Relaxed surfaces of PbSnTe2 (P4/mmm)

Miller indices refer to the conventional cell with roughly a = 4.6 Å, c = 6.5 Å. A slab's termination, or an adsorbate's site, needn't be the most stable one. Unless it was free, the lattice is the bulk crystal's, which may come from another functional.

A (100) slab (4 Pb, 4 Sn and 8 Te atoms), relaxed in r2SCAN+rVV10:
16
Lattice="6.4141 0 0 0 9.0731 0 0 0 23.4931" pbc="T T F"
Te 0 2.268 7.152
Sn 3.207 2.268 7.55
Pb 0 0.221 9.392
Pb 0 4.315 9.392
Te 3.207 0.027 9.472
Te 3.207 4.509 9.472
Sn 3.207 2.268 11.519
Te 0 2.268 11.655
Te 0 6.805 11.838
Sn 3.207 6.805 11.974
Te 3.207 4.564 14.021
Te 3.207 9.046 14.021
Pb 0 4.758 14.101
Pb 0 8.852 14.101
Sn 3.207 6.805 15.943
Te 0 6.805 16.341

A (100) slab with O added as an adsorbate (1 O, 4 Pb, 4 Sn and 8 Te atoms), relaxed in r2SCAN+rVV10 with the first 10 atoms held:
17
Lattice="6.4141 0 0 0 9.0731 0 0 0 23.4931" pbc="T T F"
Te 0 2.268 5.902
Sn 3.207 2.268 6.3
Pb 0 0.221 8.142
Pb 0 4.315 8.142
Te 3.207 0.027 8.222
Te 3.207 4.509 8.222
Sn 3.207 2.268 10.269
Te 0 2.268 10.405
Te 0 6.805 10.588
Sn 3.207 6.805 10.724
Te 3.193 4.54 12.772
Te 3.192 9.07 12.771
Pb 6.24 4.737 12.881
Pb 6.239 8.873 12.881
Sn 2.484 6.805 14.545
Te 5.991 6.806 15.233
O 4.024 6.807 15.743

A (100) slab with S added as an adsorbate (4 Pb, 1 S, 4 Sn and 8 Te atoms), relaxed in r2SCAN+rVV10 with the first 10 atoms held:
17
Lattice="6.4141 0 0 0 9.0731 0 0 0 23.4931" pbc="T T F"
Te 0 2.268 5.902
Sn 3.207 2.268 6.3
Pb 0 0.221 8.142
Pb 0 4.315 8.142
Te 3.207 0.027 8.222
Te 3.207 4.509 8.222
Sn 3.207 2.268 10.269
Te 0 2.268 10.405
Te 0 6.805 10.588
Sn 3.207 6.805 10.724
Pb 6.351 8.952 12.602
Te 3.259 4.588 12.791
Te 3.206 9.026 12.852
Pb 0.043 4.569 13.127
Sn 3.307 6.744 14.796
Te 0.227 6.928 15.241
S 6.345 4.609 15.812

A (100) slab with S added as an adsorbate (4 Pb, 1 S, 4 Sn and 8 Te atoms), relaxed in r2SCAN+rVV10 with the first 10 atoms held:
17
Lattice="6.4141 0 0 0 9.0731 0 0 0 23.4931" pbc="T T F"
Te 0 2.268 5.902
Sn 3.207 2.268 6.3
Pb 0 0.221 8.142
Pb 0 4.315 8.142
Te 3.207 0.027 8.222
Te 3.207 4.509 8.222
Sn 3.207 2.268 10.269
Te 0 2.268 10.405
Te 0 6.805 10.588
Sn 3.207 6.805 10.724
Te 3.284 0.002 12.697
Te 3.283 4.534 12.696
Pb 0.093 0.167 13.125
Pb 0.093 4.364 13.126
Sn 3.189 6.804 14.567
S 0.071 2.266 14.658
Te 0.338 6.803 15.107

A (100) slab with S added as an adsorbate (4 Pb, 1 S, 4 Sn and 8 Te atoms), relaxed in r2SCAN+rVV10 with the first 10 atoms held:
17
Lattice="6.4141 0 0 0 9.0731 0 0 0 23.4931" pbc="T T F"
Te 0 2.268 5.902
Sn 3.207 2.268 6.3
Pb 0 0.221 8.142
Pb 0 4.315 8.142
Te 3.207 0.027 8.222
Te 3.207 4.509 8.222
Sn 3.207 2.268 10.269
Te 0 2.268 10.405
Te 0 6.805 10.588
Sn 3.207 6.805 10.724
Te 3.188 0.014 12.745
Te 3.19 4.522 12.745
Pb 6.234 4.722 12.869
Pb 6.231 8.886 12.872
Sn 2.369 6.804 14.437
Te 5.997 6.804 15.199
S 3.702 6.81 16.376

A (100) slab with S added as an adsorbate (4 Pb, 1 S, 4 Sn and 8 Te atoms), relaxed in r2SCAN+rVV10 with the first 10 atoms held:
17
Lattice="6.4141 0 0 0 9.0731 0 0 0 23.4931" pbc="T T F"
Te 0 2.268 5.902
Sn 3.207 2.268 6.3
Pb 0 0.221 8.142
Pb 0 4.315 8.142
Te 3.207 0.027 8.222
Te 3.207 4.509 8.222
Sn 3.207 2.268 10.269
Te 0 2.268 10.405
Te 0 6.805 10.588
Sn 3.207 6.805 10.724
Te 3.143 8.92 12.782
Pb 6.327 8.881 12.866
Te 3.138 4.323 12.964
Pb 6.296 4.587 13.11
S 4.504 3.04 14.482
Sn 3.191 6.758 14.809
Te 6.278 6.831 15.152

A (100) slab (4 Pb, 4 Sn and 8 Te atoms), relaxed in r2SCAN+rVV10 with the first 10 atoms held:
16
Lattice="6.4141 0 0 0 9.0731 0 0 0 23.4931" pbc="T T F"
Te 0 2.268 5.902
Sn 3.207 2.268 6.3
Pb 0 0.221 8.142
Pb 0 4.315 8.142
Te 3.207 0.027 8.222
Te 3.207 4.509 8.222
Sn 3.207 2.268 10.269
Te 0 2.268 10.405
Te 0 6.805 10.588
Sn 3.207 6.805 10.724
Te 3.2 4.563 12.786
Pb 6.377 8.875 12.848
Te 3.2 9.053 12.778
Pb 6.375 4.741 12.855
Sn 3.078 6.811 14.74
Te 0.076 6.808 15.103

A (100) slab with H added as an adsorbate (1 H, 4 Pb, 4 Sn and 8 Te atoms, net moment 0.8 μB), relaxed in RPBE with the first 10 atoms held:
17
Lattice="6.5744 0 0 0 9.2977 0 0 0 23.7177" pbc="T T F"
Te 0 2.324 5.844
Sn 3.287 2.324 6.255
Te 3.287 0.067 8.218
Pb 0 0.297 8.165
Pb 0 4.352 8.165
Te 3.287 4.582 8.218
Sn 3.287 2.324 10.278
Te 0 2.324 10.499
Te 0 6.973 10.719
Sn 3.287 6.973 10.94
Te 3.318 4.643 12.931
Pb 6.557 4.866 13.002
Pb 6.514 9.024 13.037
Te 3.259 9.264 13.067
Sn 2.932 7.093 15.009
Te 0.041 6.927 15.358
H 3.335 7.812 16.603

A (100) slab with H added as an adsorbate (1 H, 4 Pb, 4 Sn and 8 Te atoms), relaxed in RPBE with the first 10 atoms held:
17
Lattice="6.5744 0 0 0 9.2977 0 0 0 23.7177" pbc="T T F"
Te 0 2.324 5.844
Sn 3.287 2.324 6.255
Te 3.287 0.067 8.218
Pb 0 0.297 8.165
Pb 0 4.352 8.165
Te 3.287 4.582 8.218
Sn 3.287 2.324 10.278
Te 0 2.324 10.499
Te 0 6.973 10.719
Sn 3.287 6.973 10.94
Te 3.285 0.037 13.025
Te 3.285 4.611 13.019
Pb 6.519 4.868 13.001
Pb 6.52 9.074 13.005
Sn 2.865 6.973 14.832
Te 0.035 6.97 15.348
H 3.52 6.98 16.494

A (100) slab with H added as an adsorbate (1 H, 4 Pb, 4 Sn and 8 Te atoms), relaxed in RPBE with the first 10 atoms held:
17
Lattice="6.5744 0 0 0 9.2977 0 0 0 23.7177" pbc="T T F"
Te 0 2.324 5.844
Sn 3.287 2.324 6.255
Te 3.287 0.067 8.218
Pb 0 0.297 8.165
Pb 0 4.352 8.165
Te 3.287 4.582 8.218
Sn 3.287 2.324 10.278
Te 0 2.324 10.499
Te 0 6.973 10.719
Sn 3.287 6.973 10.94
Pb 0.073 9.273 12.732
Te 3.319 4.63 12.948
Pb 0.02 4.726 12.944
Te 3.252 9.086 13.158
H 6.563 8.057 14.781
Sn 3.278 6.74 15.067
Te 0.206 6.522 15.607

A (001) slab (2 Pb, 2 Sn and 4 Te atoms), relaxed in r2SCAN+rVV10 with the first 4 atoms held:
8
Lattice="4.5366 0 0 0 4.5366 0 0 0 24.0412" pbc="T T F"
Pb 0 0 10.417
Te 2.268 2.268 10.417
Te 0 0 13.624
Sn 2.268 2.268 13.624
Te 0 0 7.294
Sn 2.268 2.268 7.443
Pb 0 0 16.664
Te 2.268 2.268 16.682

A (110) slab (5 Pb, 5 Sn and 10 Te atoms), relaxed in r2SCAN+rVV10:
20
Lattice="6.4157 0 0 0 6.4141 0 0 0 27.2514" pbc="T T F"
Te 0 0 7.178
Pb 3.208 0 7.349
Te 3.208 3.207 7.325
Sn 0 3.207 7.45
Pb 0 0 10.304
Sn 3.208 3.207 10.341
Te 3.208 0 10.398
Te 0 3.207 10.421
Te 0 0 13.626
Pb 3.208 0 13.626
Sn 0 3.207 13.626
Te 3.208 3.207 13.626
Te 0 3.207 16.83
Pb 0 0 16.948
Te 3.208 0 16.854
Sn 3.208 3.207 16.91
Sn 0 3.207 19.801
Pb 3.208 0 19.902
Te 3.208 3.207 19.926
Te 0 0 20.073

A (001) slab (4 Pb, 4 Sn and 8 Te atoms), relaxed in r2SCAN+rVV10:
16
Lattice="4.5366 0 0 0 9.0731 0 0 0 27.2482" pbc="T T F"
Te 0 8.665 7.311
Sn 2.268 6.792 7.687
Te 2.268 2.314 10.223
Pb 0 0.17 10.317
Pb 0 4.689 10.434
Te 2.268 6.864 10.673
Sn 2.268 2.384 13.274
Te 0 4.415 13.452
Te 0 8.952 13.796
Sn 2.268 6.921 13.974
Te 2.268 2.328 16.575
Pb 0 0.153 16.814
Pb 0 4.707 16.931
Te 2.268 6.851 17.025
Sn 2.268 2.255 19.562
Te 0 4.128 19.937

A (210) slab (14 Pb, 14 Sn and 28 Te atoms), relaxed in r2SCAN+rVV10:
56
Lattice="6.4141 0 0 0 20.2882 0 0 0 28.6217" pbc="T T F"
Pb 0 0.064 7.426
Te 3.207 20.238 7.375
Te 0 2.96 8.155
Te 0 13.119 8.211
Sn 3.207 2.735 8.35
Sn 3.207 13.286 8.567
Te 3.207 6.069 9.314
Pb 0 15.926 9.321
Te 3.207 16.157 9.304
Pb 0 6.076 9.367
Te 0 9.104 10.151
Te 0 19.243 10.246
Sn 3.207 19.299 10.233
Sn 3.207 8.905 10.341
Pb 0 12.147 11.139
Pb 0 2.016 11.196
Te 3.207 2.021 11.265
Te 3.207 12.233 11.33
Te 0 5.077 12.235
Sn 3.207 5.119 12.188
Sn 3.207 15.317 12.214
Te 0 15.218 12.293
Pb 0 8.236 13.129
Te 3.207 8.158 13.214
Pb 0 18.262 13.304
Te 3.207 18.283 13.34
Te 0 1.014 14.311
Sn 3.207 1.014 14.311
Te 0 11.158 14.311
Sn 3.207 11.158 14.311
Te 3.207 4.034 15.282
Pb 0 4.055 15.318
Te 3.207 14.159 15.407
Pb 0 14.081 15.492
Te 0 7.099 16.329
Sn 3.207 7 16.408
Te 0 17.24 16.386
Sn 3.207 17.198 16.434
Te 3.207 10.084 17.291
Pb 0 0.013 17.425
Te 3.207 0.008 17.357
Pb 0 10.17 17.482
Sn 3.207 13.411 18.28
Sn 3.207 3.018 18.389
Te 0 3.074 18.376
Te 0 13.213 18.471
Te 3.207 6.16 19.317
Pb 0 6.39 19.301
Pb 0 16.241 19.254
Te 3.207 16.248 19.307
Sn 3.207 9.031 20.055
Sn 3.207 19.582 20.272
Te 0 9.198 20.41
Te 0 19.357 20.467
Pb 0 1.965 21.196
Te 3.207 2.079 21.247

A (113) slab (7 Pb, 7 Sn and 14 Te atoms), relaxed in r2SCAN+rVV10 with the first 12 atoms held:
28
Lattice="6.4157 0 0 3.2078 11.5652 0 0 0 27.7632" pbc="T T F"
Te 3.208 8.005 11.658
Sn 6.416 8.005 11.658
Pb 3.208 0.888 12.547
Te 6.416 0.888 12.547
Sn 3.208 5.336 13.437
Te 6.416 5.336 13.437
Pb 3.208 9.784 14.326
Te 6.416 9.784 14.326
Te 3.208 2.667 15.216
Sn 6.416 2.667 15.216
Te 3.208 7.115 16.105
Pb 6.416 7.115 16.105
Te 3.206 8.93 7.256
Pb 6.414 8.84 7.467
Te 6.414 6.286 9.072
Pb 3.206 6.366 9.051
Sn 3.208 10.406 9.803
Te 6.415 10.581 9.908
Te 3.206 3.65 10.904
Pb 6.414 3.596 10.952
Sn 6.416 11.519 16.738
Te 6.418 0.067 16.86
Te 6.416 4.462 17.915
Pb 3.209 4.648 17.993
Sn 3.209 8.735 18.66
Te 6.417 8.922 18.721
Sn 6.417 6.377 20.165
Te 3.21 6.414 20.477

A (113) slab (14 Pb, 14 Sn and 28 Te atoms), relaxed in r2SCAN+rVV10:
56
Lattice="6.4157 0 0 0 23.1303 0 0 0 26.8736" pbc="T T F"
Te 3.208 22.302 7.328
Sn 0 22.27 7.595
Te 3.208 3.668 8.087
Te 0 15.319 8.096
Pb 0 3.519 8.256
Pb 3.208 15.154 8.325
Te 0 19.682 8.931
Te 3.208 7.863 8.973
Sn 3.208 19.951 9.064
Sn 0 7.881 9.224
Pb 3.208 1.099 9.789
Te 3.208 12.513 9.803
Pb 0 12.762 9.754
Te 0 0.994 9.979
Sn 3.208 5.376 10.566
Sn 0 16.884 10.637
Te 0 5.318 10.724
Te 3.208 16.891 10.771
Pb 3.208 9.624 11.537
Te 0 9.734 11.542
Pb 0 21.21 11.651
Te 3.208 21.379 11.669
Sn 3.208 14.072 12.437
Te 0 14.209 12.461
Te 3.208 2.655 12.69
Sn 0 2.598 12.776
Pb 0 7.115 13.437
Te 3.208 7.115 13.437
Te 0 18.68 13.437
Pb 3.208 18.68 13.437
Sn 0 11.631 14.097
Te 3.208 11.574 14.183
Te 0 0.02 14.413
Sn 3.208 0.157 14.437
Te 3.208 15.98 15.205
Pb 0 16.149 15.223
Te 0 4.495 15.332
Pb 3.208 4.605 15.337
Te 0 8.911 16.149
Te 3.208 20.469 16.102
Sn 0 20.475 16.237
Sn 3.208 8.853 16.308
Te 0 13.235 16.895
Pb 0 1.467 17.12
Te 3.208 1.716 17.07
Pb 3.208 13.13 17.085
Sn 0 6.348 17.649
Sn 3.208 17.408 17.81
Te 3.208 6.366 17.9
Te 0 17.677 17.942
Pb 3.208 22.205 18.549
Pb 0 10.711 18.618
Te 3.208 10.562 18.787
Te 0 22.041 18.777
Sn 0 15.089 19.279
Te 3.208 15.058 19.546

A (001) slab (3 Pb, 3 Sn and 6 Te atoms), relaxed in r2SCAN+rVV10 with the first 4 atoms held:
12
Lattice="4.5366 0 0 0 4.5366 0 0 0 30.4553" pbc="T T F"
Te 0 0 13.624
Sn 2.268 2.268 13.624
Pb 0 0 16.831
Te 2.268 2.268 16.831
Te 0 0 7.184
Sn 2.268 2.268 7.4
Pb 0 0 10.273
Te 2.268 2.268 10.383
Te 0 0 20.109
Sn 2.268 2.268 20.173
Pb 0 0 23.146
Te 2.268 2.268 23.208

A (110) slab (7 Pb, 7 Sn and 14 Te atoms), relaxed in r2SCAN+rVV10 with the first 4 atoms held:
28
Lattice="6.4157 0 0 0 6.4141 0 0 0 33.667" pbc="T T F"
Pb 0 0 16.834
Te 3.208 0 16.834
Te 0 3.207 16.834
Sn 3.208 3.207 16.834
Te 0 0 7.154
Te 3.208 3.207 7.325
Pb 3.208 0 7.351
Sn 0 3.207 7.461
Pb 0 0 10.262
Sn 3.208 3.207 10.313
Te 3.208 0 10.393
Te 0 3.207 10.42
Te 0 0 13.612
Pb 3.208 0 13.665
Sn 0 3.207 13.708
Te 3.208 3.207 13.67
Pb 3.208 0 20.002
Sn 0 3.207 19.959
Te 3.208 3.207 19.997
Te 0 0 20.055
Te 0 3.207 23.247
Te 3.208 0 23.274
Pb 0 0 23.405
Sn 3.208 3.207 23.354
Sn 0 3.207 26.206
Pb 3.208 0 26.316
Te 3.208 3.207 26.342
Te 0 0 26.513

A (100) slab (4 Pb, 4 Sn and 8 Te atoms), relaxed in RPBE with the first 10 atoms held:
16
Lattice="6.5744 0 0 0 9.2977 0 0 0 23.7177" pbc="T T F"
Te 0 2.324 5.844
Sn 3.287 2.324 6.255
Te 3.287 0.067 8.218
Pb 0 0.297 8.165
Pb 0 4.352 8.165
Te 3.287 4.582 8.218
Sn 3.287 2.324 10.278
Te 0 2.324 10.499
Te 0 6.973 10.719
Sn 3.287 6.973 10.94
Te 3.278 4.7 13.002
Pb 6.552 4.91 13.036
Pb 6.512 9.023 13.049
Te 3.258 9.234 13.002
Sn 3.154 6.965 14.987
Te 0.067 6.963 15.367
